Relaxed surfaces of In5Sc4Pd2 (Pbam)

Miller indices refer to the conventional cell with roughly a = 17.5 Å, b = 7.8 Å, c = 3.4 Å. A slab's termination, or an adsorbate's site, needn't be the most stable one. Unless it was free, the lattice is the bulk crystal's, which may come from another functional.

A (121) slab (50 In, 20 Pd and 40 Sc atoms), relaxed in r2SCAN with the first 40 atoms held:
110
Lattice="10.2399 0 0 2.3157 18.0317 0 0 0 27.368" pbc="T T F"
In 5.706 7.194 11.364
Sc 12.228 16.037 11.565
In 1.355 5.585 11.841
Sc 8.74 6.992 11.771
Sc 9.455 3.317 11.903
In 5.023 16.117 12.012
Pd 2.021 2.792 12.054
Sc 4.335 4.405 12.058
Pd 7.141 4.867 12.35
In 7.924 17.311 12.495
Pd 6.392 11.724 12.641
Sc 9.198 12.186 12.933
Pd 11.512 13.799 12.937
In 8.51 0.474 12.979
In 1.938 11.007 13.15
Sc 4.078 13.274 13.088
Sc 4.793 9.599 13.22
Sc 1.305 0.554 13.426
In 7.827 9.397 13.626
In 7.058 14.346 13.626
In 10.729 8.116 13.757
In 4.16 1.885 13.887
In 3.39 6.834 13.887
Sc 9.913 15.677 14.087
Sc 6.424 6.632 14.294
Sc 7.139 2.957 14.425
In 9.28 5.224 14.364
In 2.707 15.757 14.534
Pd 9.945 2.432 14.576
Sc 2.019 4.045 14.58
Pd 4.825 4.507 14.873
In 5.609 16.951 15.018
Pd 4.076 11.364 15.164
In 6.194 0.114 15.502
Sc 6.882 11.826 15.456
Pd 9.196 13.439 15.46
Sc 1.762 12.914 15.611
Sc 2.477 9.239 15.742
In 9.862 10.646 15.672
Sc 9.229 0.194 15.949
In 10.149 0.232 7.6
Pd 11.052 12.486 7.876
In 2.95 1.07 7.991
In 6.605 11.7 8.109
Sc 3.635 12.756 8.115
Pd 5.979 14.379 8.109
Sc 9.353 10.339 8.203
Sc 8.778 14.085 8.309
In 2.049 10.021 8.384
In 11.817 15.086 8.366
Sc 5.964 1.457 8.473
In 4.829 8.841 8.621
In 8.747 2.633 8.828
In 8.064 7.618 8.883
Sc 4.257 16.354 9.002
In 7.179 16.674 9.089
Sc 11.093 7.288 9.182
In 3.61 5.881 9.301
Sc 1.501 3.63 9.477
Pd 4.279 3.144 9.57
In 10.058 17.264 9.556
Sc 6.678 4.729 9.667
Pd 9.437 5.228 9.822
Pd 8.71 12.106 10.11
Sc 11.495 12.532 10.437
Pd 3.561 14.139 10.394
In 0.54 0.813 10.508
Sc 6.362 13.664 10.589
Sc 7.057 9.956 10.663
In 4.239 11.32 10.687
Sc 3.632 0.917 10.951
In 10.096 9.722 11.081
In 2.736 8.48 11.227
In 9.335 14.726 11.228
In 6.514 2.18 11.375
In 4.718 14.034 16.127
In 1.811 1.455 16.334
In 5.512 9.015 16.326
In 1.089 6.525 16.401
In 8.376 7.726 16.443
Sc 7.641 15.331 16.551
In 6.96 4.9 16.777
Sc 4.133 6.241 16.847
Sc 4.787 2.568 16.905
Pd 7.598 2.104 17.118
Sc 9.927 3.723 17.052
In 10.735 15.43 17.177
Pd 2.462 4.134 17.413
Pd 1.863 11.027 17.674
Sc 4.604 11.526 17.862
Pd 7.016 13.066 17.898
Sc 9.78 12.581 18.046
In 7.682 10.334 18.203
In 6.203 17.593 18.219
Sc 10.45 8.956 18.305
Sc 9.237 17.888 18.461
In 3.274 8.627 18.64
In 2.579 13.697 18.582
In 3.112 16.841 18.587
Sc 5.353 14.766 19.011
In 9.572 1.263 19.052
Sc 2.346 2.123 19.198
In 6.216 6.804 19.172
Pd 5.188 1.771 19.339
Sc 1.825 5.926 19.299
In 9.129 6.332 19.297
Sc 7.493 3.557 19.4
In 8.362 15.103 19.443
In 4.451 4.389 19.545
Pd 10.323 3.834 19.61

A (321) slab (50 In, 20 Pd and 40 Sc atoms), relaxed in r2SCAN with the first 41 atoms held:
110
Lattice="10.2399 0 0 -3.2929 19.4189 0 0 0 27.2555" pbc="T T F"
Pd 6.164 7.44 11.425
Sc 7.763 9.642 11.418
In -1.074 12.486 11.492
In 3.276 14.164 11.45
Sc 0.297 15.359 11.547
In 6.361 19.395 11.679
Sc 5.417 16.369 11.98
Pd 2.61 16.916 11.971
In 3.182 4.161 12.135
In 2.316 1.003 12.457
In -1.844 17.264 12.778
Pd 8.968 4.509 12.942
Sc 6.162 5.056 12.933
In 5.217 2.031 13.234
Sc 1.042 6.066 13.366
In 2.413 8.939 13.421
In 8.302 7.262 13.463
Sc 3.815 11.783 13.495
Pd 5.415 13.985 13.488
In -0.489 10.211 13.628
Sc 1.011 18.43 13.569
Sc 8.252 1.992 13.686
Pd 3.848 6.437 13.768
Sc 5.447 8.639 13.761
In 6.85 11.483 13.835
In 0.96 13.161 13.793
Sc -2.019 14.356 13.89
In 4.046 18.391 14.022
Sc 3.101 15.366 14.323
Pd 0.295 15.913 14.313
In 0.867 3.158 14.478
In 0 0 14.799
In 6.08 16.261 15.121
Pd 6.652 3.506 15.285
Sc 3.846 4.053 15.276
In 2.901 1.027 15.576
Sc 8.966 5.063 15.708
In 5.987 6.258 15.805
In 0.097 7.936 15.763
Sc 1.5 10.78 15.837
Pd 3.099 12.982 15.83
In 7.74 6.173 7.633
In 7.036 3.235 7.763
Sc 0.465 7.069 8.427
In -0.364 4.079 8.47
Pd 3.292 6.607 8.528
In 4.041 12.823 8.659
In 1.145 13.452 8.726
Sc 5.645 8.093 8.826
In 2.548 9.3 8.765
In 7.013 11.022 8.78
Sc -1.823 13.802 8.81
Sc 8.903 1.019 8.975
Sc -0.213 10.647 9.027
In 5.729 15.303 9.027
Sc 2.606 4.063 9.056
Pd 8.383 8.458 9.111
Pd -0.077 15.932 9.066
Sc 2.751 16.242 9.326
In 1.692 1.024 9.367
In 4.744 1.873 9.593
In 5.457 5.128 9.71
Pd 4.959 17.889 9.723
Sc -2.424 17.442 9.756
In 0.543 18.341 10.342
Pd 1.039 5.559 10.6
Sc 8.457 6.023 10.671
In 7.453 3.011 10.901
In 4.714 10.045 10.952
Sc 3.373 7.088 11.081
In 1.859 11.375 11.138
Sc 6.111 12.841 11.127
Pd -2.457 15.009 11.087
Sc 6.614 0.017 11.23
In 0.379 8.335 11.164
Sc 0.328 3.039 11.339
Sc -1.298 17.388 15.915
Sc 5.909 0.965 16.045
Sc 3.154 7.579 16.13
In 7.395 9.048 16.129
In -1.373 12.071 16.093
Pd 1.483 5.411 16.164
Sc 5.902 13.339 16.176
In 4.546 10.384 16.323
Sc 0.79 14.339 16.536
In 1.759 17.364 16.513
Pd -2.005 14.862 16.668
In 8.69 2.078 16.928
In 4.534 18.403 17.43
Pd 4.28 2.522 17.547
Sc 1.431 2.978 17.497
In 3.803 15.31 17.609
In 0.553 -0.001 17.879
Sc 6.501 4.182 17.927
Pd 0.893 11.946 18.145
Pd 9.329 4.493 18.193
In 3.527 5.115 18.228
Sc -0.762 9.775 18.23
Sc 6.704 16.363 18.203
Sc 0.241 19.408 18.255
Sc 0.843 6.621 18.439
Sc 3.618 12.375 18.445
In 8.117 6.978 18.533
In 2.269 9.4 18.477
In 6.724 11.149 18.508
In 5.219 7.599 18.597
Pd 6.01 13.84 18.731
In -0.452 16.368 18.707
Sc -1.4 13.366 18.831
In 1.554 14.319 19.516

A (210) slab (20 In, 8 Pd and 16 Sc atoms), relaxed in r2SCAN with the first 17 atoms held:
44
Lattice="3.4433 0 0 0 23.4173 0 0 0 27.0203" pbc="T T F"
In 1.722 6.213 11.413
Sc 0 16.408 11.768
In 1.722 11.236 12.119
Sc 0 20.157 12.289
Pd 1.722 22.386 12.446
In 1.722 1.873 12.524
Sc 0 8.673 12.554
In 1.722 14.179 13.227
In 0 4.351 13.51
In 1.722 17.941 13.793
Sc 0 0.03 14.467
In 1.722 6.829 14.497
Pd 1.722 9.734 14.574
Sc 0 11.963 14.731
In 1.722 20.883 14.902
Sc 0 15.712 15.252
In 1.722 2.489 15.607
In 1.721 9.182 7.526
In 1.722 1.934 8.861
Pd 1.722 4.796 8.86
Sc 3.443 7.067 9.03
In 1.722 16.228 8.962
Sc 0.001 18.706 8.958
Sc 3.442 10.889 9.523
In 1.722 21.099 9.757
In 1.719 13.551 10.091
Pd 1.721 8.902 10.389
Sc 0 0.047 10.623
Sc 0 3.752 10.551
Pd 1.722 18.376 10.98
Pd 1.721 13.729 16.061
Sc 3.443 8.583 16.356
Sc 0.001 5.007 16.495
Pd 1.722 23.216 16.631
In 1.723 18.535 16.915
In 1.721 11.013 17.196
Sc 0 21.219 17.5
Sc 0.001 1.641 17.984
Sc 3.443 13.371 18.114
In 1.721 15.854 18.073
Pd 1.722 3.937 18.165
In 1.724 6.79 18.338
In 3.443 9.601 19.549
In 1.722 22.945 19.483

A (021) slab (50 In, 20 Pd and 40 Sc atoms), relaxed in r2SCAN with the first 40 atoms held:
110
Lattice="10.2399 0 0 0 17.8507 0 0 0 27.6415" pbc="T T F"
In 4.253 11.702 11.537
In 9.373 15.074 11.537
Pd 4.337 3.414 11.613
Pd 9.457 5.511 11.613
Sc 7.108 10.318 11.805
Sc 1.988 16.458 11.805
In 10.143 10.176 12.236
In 5.023 16.6 12.236
In 7.924 0 12.547
In 2.804 8.925 12.547
In 0.586 1.25 12.857
In 5.706 7.675 12.857
Sc 3.62 1.393 13.288
Sc 8.74 7.532 13.288
Pd 6.392 12.34 13.48
Pd 1.272 14.436 13.48
In 6.475 2.776 13.556
In 1.355 6.149 13.556
Sc 9.198 12.839 13.704
Sc 4.078 13.937 13.704
Sc 9.455 3.913 13.937
Sc 4.335 5.012 13.937
In 1.938 11.702 14.085
In 7.058 15.074 14.085
Pd 2.021 3.414 14.161
Pd 7.141 5.511 14.161
Sc 4.793 10.318 14.353
Sc 9.913 16.458 14.353
In 7.827 10.176 14.785
In 2.707 16.6 14.785
In 5.609 0 15.095
In 0.489 8.925 15.095
In 8.51 1.25 15.405
In 3.39 7.675 15.405
Sc 1.305 1.393 15.836
Sc 6.424 7.532 15.836
Pd 4.076 12.34 16.029
Pd 9.196 14.436 16.029
In 4.16 2.776 16.104
In 9.28 6.149 16.104
In 7.319 8.665 7.571
In 0.099 7.735 7.822
In 5.153 1.254 7.907
Sc 8.155 1.64 8.292
Sc 3.094 7.315 8.265
In 5.892 6.136 8.471
In 0.704 2.755 8.581
Pd 0.86 12.4 8.642
Pd 6.002 14.396 8.661
In 6.686 11.724 8.824
Sc 3.662 12.735 8.793
Sc 8.816 14.075 8.808
In 1.581 15.021 8.92
Sc 3.771 3.931 8.975
Sc 8.89 5.036 8.978
In 0.173 17.528 8.965
Pd 1.419 5.471 9.124
Pd 6.529 3.475 9.169
Sc 9.38 10.32 9.224
In 2.079 10.021 9.263
Sc 4.28 16.468 9.271
In 7.321 16.764 9.444
In 4.946 9.316 9.646
In 2.794 1.222 10.207
In 7.97 7.684 10.374
Sc 5.89 1.388 10.806
Sc 0.827 7.513 10.787
Pd 8.706 12.345 10.868
Pd 3.61 14.419 10.893
In 8.818 2.746 11.045
In 3.714 6.209 11.037
Sc 1.277 12.784 11.169
Sc 6.425 13.984 11.174
Sc 1.548 3.923 11.47
Sc 6.669 5.012 11.475
Sc 6.865 12.848 16.172
Sc 1.744 13.938 16.167
Sc 7.135 3.859 16.473
Sc 1.988 5.059 16.468
In 9.835 11.672 16.596
In 4.699 15.135 16.604
Pd 4.803 5.494 16.748
Pd 9.947 3.42 16.774
Sc 2.523 10.313 16.835
Sc 7.586 16.438 16.855
In 0.442 16.61 17.268
In 5.619 10.147 17.434
In 3.467 0.391 17.995
In 1.092 7.838 18.197
In 6.334 1.095 18.378
Sc 9.273 1.395 18.418
Sc 4.132 7.542 18.371
Pd 1.884 12.4 18.473
Pd 6.994 14.397 18.517
In 6.831 6.096 18.722
In 8.24 8.603 18.676
Sc 4.642 12.857 18.667
Sc 9.763 13.961 18.663
In 1.727 2.799 18.817
Sc 4.751 3.81 18.849
Sc 9.837 5.149 18.833
Pd 7.553 3.475 19
Pd 2.411 5.471 18.981
In 7.709 11.68 19.061
In 2.521 15.062 19.17
Sc 0.258 10.565 19.349
Sc 5.319 16.24 19.377
In 3.26 10.18 19.735
In 8.314 16.66 19.82
In 1.094 17.59 20.07

A (221) slab (50 In, 20 Pd and 40 Sc atoms), relaxed in r2SCAN with the first 42 atoms held:
110
Lattice="10.2399 0 0 4.6313 18.564 0 0 0 27.2277" pbc="T T F"
In 6.08 16.172 11.335
Sc 8.252 1.836 11.713
Sc 8.935 17.428 11.973
In 0.867 3.092 12.351
In 11.97 17.447 12.427
Pd 13.339 13.008 12.453
Sc 11.74 10.825 12.738
Sc 5.905 13.427 12.805
In 8.885 12.229 12.86
Sc 3.846 4.081 13.029
In 10.337 7.994 13.023
Pd 8.219 15.024 13.029
In 0 0 13.068
Pd 6.652 3.54 13.108
In 7.436 9.282 13.068
In 4.534 10.57 13.113
Sc 11.025 14.483 13.107
Sc 8.966 5.137 13.331
In 5.987 6.335 13.277
Sc 3.132 7.739 13.399
In 2.901 1.117 13.71
Pd 1.532 5.556 13.683
In 14.005 15.472 13.786
Sc 5.936 1.136 14.164
Sc 6.62 16.729 14.423
In 8.791 2.392 14.801
Pd 11.023 12.309 14.903
In 9.654 16.747 14.877
Sc 9.424 10.125 15.188
In 6.569 11.529 15.31
Sc 3.59 12.727 15.256
Sc 1.53 3.381 15.48
In 8.021 7.295 15.473
In 5.12 8.582 15.519
Pd 5.903 14.325 15.479
In 12.556 17.864 15.519
Pd 4.337 2.84 15.558
In 12.459 9.87 15.564
Sc 8.71 13.784 15.557
In 3.671 5.636 15.727
Sc 6.65 4.438 15.781
Sc 11.056 7.039 15.849
In 5.376 4.494 7.625
In 9.06 11.778 7.744
In 11.989 11.337 7.843
Sc 6.131 12.203 7.849
In 3.511 13.752 7.792
Pd 7.893 14.329 7.837
In 4.737 1.555 7.996
Sc 10.722 14.531 8.071
In 4.597 9.469 8.151
Sc 8.326 5.51 8.326
In 10.405 7.762 8.378
Sc 5.593 15.934 8.414
Pd 12.986 16.298 8.37
Pd 11.169 5.064 8.462
Sc 7.633 9.106 8.475
Sc 3.27 6.548 8.56
In 8.671 16.841 8.637
In 7.518 2.569 8.718
Pd 5.992 6.965 8.826
Sc 10.502 2.622 9.32
Sc 11.327 18.159 9.492
In 3.113 3.686 9.81
In 14.3 18.277 9.849
In 2.381 0.434 9.874
Pd 5.491 13.719 9.949
Sc 3.795 11.572 10.263
In 2.338 8.765 10.434
Sc 8.279 14.078 10.382
In 9.744 10.122 10.451
In 11.224 12.892 10.51
Pd 10.588 15.724 10.502
Pd 8.921 4.282 10.676
Sc 6.113 4.771 10.673
In 6.809 11.228 10.671
Sc 13.384 15.197 10.685
Sc 11.275 5.831 10.94
In 8.258 7.117 10.885
Sc 5.367 8.438 10.979
In 5.114 1.792 11.229
Pd 3.814 6.242 11.203
In 0.585 0.403 16.113
Pd 9.421 4.845 16.186
In 11.664 14.801 16.226
Sc 3.632 0.433 16.627
Sc 4.339 16.018 16.766
Pd 8.768 11.616 17.338
In 6.431 1.62 17.364
In 7.417 16.072 17.503
Sc 11.543 12.044 17.595
Sc 7.094 9.451 17.68
Sc 9.43 2.59 17.84
In 4.347 10.879 17.786
Pd 2.027 2.217 17.899
Sc 6.473 13.127 17.927
Pd 3.708 13.626 17.858
In 10.119 9.124 17.985
Sc 4.264 3.807 18.08
In 5.821 6.653 18.14
In 3.034 7.883 18.092
In 1.327 4.947 18.159
In 10.264 17.244 18.225
Pd 7.089 4.166 18.309
Sc 8.785 6.348 18.276
In 9.525 14.073 18.627
In 13.276 18.196 18.664
Sc 5.982 18.398 18.929
Sc 12.313 15.181 19.165
In 5.049 15.556 19.636

A (321) slab (50 In, 20 Pd and 40 Sc atoms), relaxed in r2SCAN with the first 42 atoms held:
110
Lattice="10.2399 0 0 -3.2929 19.4189 0 0 0 26.4575" pbc="T T F"
Sc -2.508 17.372 11.182
Pd 4.926 17.919 11.173
In 5.498 5.164 11.337
In 4.631 2.006 11.659
In 0.472 18.267 11.98
Pd 1.044 5.513 12.144
Sc 8.477 6.059 12.135
In 7.533 3.034 12.436
Sc 3.357 7.069 12.568
In 4.728 9.943 12.623
In 0.378 8.265 12.665
Sc 6.131 12.787 12.697
Pd -2.51 14.989 12.69
Sc 6.62 0.015 12.771
In 1.827 11.214 12.83
Sc 0.327 2.995 12.888
Pd 6.164 7.44 12.97
Sc 7.763 9.642 12.963
In -1.074 12.486 13.037
In 3.276 14.164 12.995
Sc 0.297 15.359 13.092
In 6.361 19.395 13.224
Sc 5.417 16.369 13.525
Pd 2.61 16.916 13.515
In 3.182 4.161 13.68
In 2.316 1.003 14.001
In -1.844 17.264 14.323
Pd 8.968 4.509 14.487
Sc 6.162 5.056 14.478
In 5.217 2.031 14.778
Sc 1.042 6.066 14.91
In 8.302 7.262 15.007
In 2.413 8.939 14.965
Sc 3.815 11.783 15.039
Pd 5.415 13.985 15.032
Sc 1.011 18.43 15.114
Sc 8.252 1.992 15.231
In -0.489 10.211 15.172
Pd 3.848 6.437 15.312
Sc 5.447 8.639 15.305
In 0.96 13.161 15.337
In 6.85 11.483 15.379
Pd 5.638 7.578 7.729
Sc 2.781 8.07 7.662
In 1.822 4.987 7.751
In 6.352 13.942 7.898
In 3.43 14.404 7.894
In 4.854 10.267 7.95
In -0.978 12.002 7.975
Sc 0.482 14.782 8.013
Sc 7.966 9.041 8.076
Sc 1.043 2.001 8.227
Sc 2.08 11.595 8.25
In -2.152 16.343 8.206
Sc 4.855 5.076 8.279
Pd 2.252 16.908 8.289
Pd 0.433 9.422 8.369
In 4.007 2.049 8.545
Sc 5.093 17.169 8.55
Pd -2.953 18.894 8.944
In 6.979 2.964 9.032
In 7.734 6.061 8.96
Sc -0.103 18.461 8.967
In 2.896 19.322 9.52
Pd 3.29 6.551 9.812
Sc 0.486 7.046 9.825
In -0.455 4.048 9.948
In 6.989 11.032 10.148
Sc 5.651 8.078 10.282
In 4.161 12.379 10.325
Sc -1.827 13.839 10.33
Pd -0.137 16.007 10.294
Sc 8.953 1.039 10.429
In 2.685 9.332 10.385
Sc 2.611 4.026 10.593
Pd 8.439 8.424 10.625
Sc -0.211 10.616 10.635
In 1.201 13.448 10.679
In 5.592 15.129 10.736
Sc 2.637 16.337 10.761
In 1.739 0.992 10.935
Sc -2.02 14.376 15.401
In 4.085 18.401 15.587
Sc 3.12 15.368 15.77
Pd 0.318 15.903 15.857
In 0.813 3.105 16.173
In -3.282 19.406 16.627
Sc 3.776 4.028 16.7
Pd 6.612 3.522 16.828
In 6.119 16.317 16.807
In 2.882 1.036 17.084
Sc 8.876 5.123 17.139
In 5.94 6.23 17.324
Pd 1.451 5.521 17.414
Sc 1.514 10.799 17.413
Pd 3.188 12.97 17.361
Sc -1.218 17.368 17.425
Sc 5.824 0.961 17.527
Sc 3.169 7.634 17.604
In 0.186 7.987 17.557
In 7.614 9.129 17.642
Sc 5.925 13.334 17.637
In 4.523 10.413 17.696
In -1.232 12.159 17.723
Pd -1.956 14.838 17.952
In 1.771 17.365 18
Sc 0.876 14.4 18.059
In 8.619 2.105 18.236
In 4.603 18.336 18.728
In 3.859 15.294 18.821
